Relaxed surfaces of ScZr3N4 (Pm-3m)

Miller indices refer to the conventional cell with roughly a = 4.6 Å. A slab's termination, or an adsorbate's site, needn't be the most stable one. Unless it was free, the lattice is the bulk crystal's, which may come from another functional.

A (511) slab (48 N, 12 Sc and 36 Zr atoms), relaxed in r2SCAN with the first 36 atoms held:
96
Lattice="6.4528 0 0 3.2264 16.7649 0 0 0 25.5374" pbc="T T F"
N 3.226 4.967 11.012
N 6.453 4.967 11.012
N 4.84 13.35 11.012
N 8.066 13.35 11.012
Zr 1.613 3.415 11.452
Zr 4.84 3.415 11.452
Sc 3.226 11.798 11.452
Zr 6.453 11.798 11.452
N 3.226 1.863 11.891
N 6.453 1.863 11.891
N 4.84 10.245 11.891
N 8.066 10.245 11.891
Zr 1.613 0.31 12.33
Zr 4.84 0.31 12.33
Zr 3.226 8.693 12.33
Sc 6.453 8.693 12.33
N 1.613 7.141 12.769
N 4.84 7.141 12.769
N 3.226 15.523 12.769
N 6.453 15.523 12.769
Sc 3.226 5.588 13.208
Zr 6.453 5.588 13.208
Zr 4.84 13.971 13.208
Zr 8.066 13.971 13.208
N 1.613 4.036 13.647
N 4.84 4.036 13.647
N 3.226 12.418 13.647
N 6.453 12.418 13.647
Zr 3.226 2.484 14.086
Sc 6.453 2.484 14.086
Zr 4.84 10.866 14.086
Zr 8.066 10.866 14.086
N 1.613 0.931 14.525
N 4.84 0.931 14.525
N 3.226 9.314 14.525
N 6.453 9.314 14.525
N 6.453 0.289 7.627
N 4.833 8.676 7.662
Zr 3.309 7.384 8.033
Sc 6.398 7.382 8.002
Zr 4.773 15.802 8.048
Zr 8.129 15.804 8.053
N 1.602 5.849 8.392
N 4.825 5.861 8.414
N 3.228 14.239 8.36
N 6.456 14.23 8.392
Sc 3.21 4.372 8.879
Zr 6.464 4.384 8.936
Zr 4.856 12.763 8.939
Zr 8.059 12.765 8.936
N 6.463 11.201 9.218
N 1.631 2.837 9.265
N 4.816 2.841 9.273
N 3.219 11.22 9.289
Sc 6.45 1.305 9.489
Zr 4.853 9.664 9.485
Zr 3.223 1.363 9.687
Zr 8.055 9.713 9.708
N 3.237 8.083 10.089
N 6.447 8.087 10.114
N 4.836 16.474 10.114
N 8.071 16.476 10.113
Zr 1.604 6.533 10.59
Zr 4.848 6.534 10.608
Zr 3.228 14.905 10.585
Sc 6.452 14.927 10.595
Zr 1.622 7.75 14.933
Zr 4.833 7.75 14.949
Sc 6.453 16.122 14.931
Zr 3.228 16.143 14.975
N 3.221 6.187 15.423
N 6.465 6.195 15.448
N 4.855 14.572 15.437
N 8.051 14.568 15.434
Zr 4.832 4.572 15.832
Sc 3.228 12.96 15.846
Zr 6.453 12.955 16.038
Zr 1.63 4.622 16.058
N 3.24 3.078 16.289
N 6.444 3.066 16.257
N 4.842 11.448 16.261
N 8.062 11.443 16.254
Zr 1.588 1.511 16.605
Zr 4.869 1.511 16.608
Zr 3.238 9.896 16.607
Sc 6.436 9.902 16.649
N 3.229 0.021 17.115
N 8.056 8.427 17.133
N 6.454 0.069 17.238
N 4.826 8.438 17.153
Sc 3.176 6.899 17.534
Zr 6.538 6.903 17.504
Zr 4.898 15.266 17.484
Zr 8.013 15.263 17.477
N 1.605 5.605 17.877
N 6.453 13.968 17.893

A (511) slab (48 N, 12 Sc and 36 Zr atoms), relaxed in r2SCAN with the first 40 atoms held:
96
Lattice="6.4528 0 0 3.2264 16.7649 0 0 0 25.0983" pbc="T T F"
Zr 1.613 3.415 10.573
Zr 4.84 3.415 10.573
Sc 3.226 11.798 10.573
Zr 6.453 11.798 10.573
N 3.226 1.863 11.012
N 6.453 1.863 11.012
N 4.84 10.245 11.012
N 8.066 10.245 11.012
Zr 1.613 0.31 11.452
Zr 4.84 0.31 11.452
Zr 3.226 8.693 11.452
Sc 6.453 8.693 11.452
N 1.613 7.141 11.891
N 4.84 7.141 11.891
N 3.226 15.523 11.891
N 6.453 15.523 11.891
Sc 3.226 5.588 12.33
Zr 6.453 5.588 12.33
Zr 4.84 13.971 12.33
Zr 8.066 13.971 12.33
N 1.613 4.036 12.769
N 4.84 4.036 12.769
N 3.226 12.418 12.769
N 6.453 12.418 12.769
Zr 3.226 2.484 13.208
Sc 6.453 2.484 13.208
Zr 4.84 10.866 13.208
Zr 8.066 10.866 13.208
N 1.613 0.931 13.647
N 4.84 0.931 13.647
N 3.226 9.314 13.647
N 6.453 9.314 13.647
Zr 1.613 7.762 14.086
Zr 4.84 7.762 14.086
Zr 3.226 16.144 14.086
Sc 6.453 16.144 14.086
N 3.226 6.209 14.525
N 6.453 6.209 14.525
N 4.84 14.592 14.525
N 8.066 14.592 14.525
N 1.606 5.59 7.709
N 4.847 5.59 7.709
N 3.226 13.996 7.704
N 6.453 13.968 7.689
Sc 3.226 4.341 7.953
Zr 6.453 4.365 7.962
Zr 4.854 12.762 8.004
Zr 8.051 12.762 8.004
N 1.621 2.7 8.43
N 4.832 2.7 8.43
N 3.226 11.091 8.419
N 6.453 11.088 8.352
Zr 3.226 1.29 8.922
Sc 6.453 1.282 8.869
Zr 4.844 9.666 8.932
Zr 8.061 9.666 8.932
N 3.226 8.115 9.259
N 6.453 8.135 9.291
N 4.823 16.515 9.298
N 8.083 16.515 9.298
Zr 1.625 6.551 9.498
Zr 4.828 6.551 9.498
Zr 3.226 14.982 9.51
Sc 6.453 14.956 9.513
N 3.226 4.971 10.118
N 6.453 4.976 10.075
N 4.838 13.372 10.101
N 8.068 13.372 10.101
Zr 1.612 4.633 14.944
Zr 4.841 4.633 14.944
Sc 3.226 13.006 14.936
Zr 6.453 13.019 14.971
N 3.226 3.078 15.427
N 6.453 3.083 15.412
N 4.833 11.468 15.422
N 8.073 11.468 15.422
Zr 1.609 1.463 15.875
Zr 4.844 1.463 15.875
Zr 3.226 9.813 15.886
Sc 6.453 9.846 15.9
N 1.621 8.352 16.282
N 4.831 8.352 16.282
N 6.453 16.74 16.26
N 3.226 16.756 16.328
Sc 3.226 6.817 16.645
Zr 6.453 6.803 16.596
Zr 4.848 15.171 16.601
Zr 8.058 15.171 16.601
N 3.226 13.664 17.145
N 1.612 5.288 17.169
N 4.841 5.288 17.169
N 6.453 13.693 17.241
Zr 3.226 3.886 17.438
Zr 4.832 12.23 17.441
Zr 8.073 12.23 17.441
Sc 6.453 3.839 17.496
